Relaxed crystal structures

BaPd2Ge (Pmmn), relaxed in r2SCAN:
{"group": "Pmmn", "origin": 2, "cell": {"a": 4.413, "b": 7.056, "c": 6.069}, "sites": [["Ba", "2a", 0.25, 0.25, 0.1335], ["Pd", "4e", 0.25, 0.0571, 0.6186], ["Ge", "2b", 0.25, 0.75, 0.3916]]}

BaPd2Ge (Pnma), relaxed in r2SCAN:
{"group": "Pnma", "cell": {"a": 7.89, "b": 6.918, "c": 6.349}, "sites": [["Ba", "4c", 0.016, 0.25, 0.1418], ["Pd", "8d", 0.1571, 0.0568, 0.5931], ["Ge", "4c", 0.3623, 0.25, 0.8552]]}

Pd2ZnSi (Cmcm), relaxed in r2SCAN:
{"group": "Cmcm", "cell": {"a": 3.016, "b": 10.548, "c": 7.156}, "sites": [["Pd", "8f", 0, 0.1335, 0.0405], ["Zn", "4c", 0, 0.4738, 0.25], ["Si", "4c", 0, 0.7498, 0.25]]}

Pd2ZnSi (P21), relaxed in r2SCAN:
{"group": "P2_1", "cell": {"a": 4.858, "b": 4.815, "c": 4.801, "beta": 87.4}, "sites": [["Pd", "2a", 0.1472, 0.143, 0.9114], ["Pd", "2a", 0.368, 0.8598, 0.38], ["Zn", "2a", 0.8533, 0.8575, 0.5806], ["Si", "2a", 0.6669, 0.1675, 0.1036]]}

Pd2CdSi (Cmcm), relaxed in r2SCAN:
{"group": "Cmcm", "cell": {"a": 3.233, "b": 11.008, "c": 7.122}, "sites": [["Pd", "8f", 0, 0.1434, 0.0399], ["Cd", "4c", 0, 0.4729, 0.25], ["Si", "4c", 0, 0.7412, 0.25]]}

Pd2CdSi (P21), relaxed in r2SCAN:
{"group": "P2_1", "cell": {"a": 5.285, "b": 5.211, "c": 4.704, "beta": 76.66}, "sites": [["Pd", "2a", 0.128, 0.143, 0.9561], ["Pd", "2a", 0.4002, 0.9172, 0.3775], ["Cd", "2a", 0.8577, 0.9332, 0.548], ["Si", "2a", 0.6602, 0.2337, 0.0845]]}

Pd2SnAs (P21/c), relaxed in r2SCAN:
{"group": "P2_1/c", "cell": {"a": 7.801, "b": 6.584, "c": 5.732, "beta": 89.99}, "sites": [["Pd", "4e", 0.1087, 0.204, 0.4954], ["Pd", "4e", 0.3508, 0.7206, 0.0108], ["Sn", "4e", 0.3793, 0.0992, 0.2161], ["As", "4e", 0.1232, 0.571, 0.2971]]}
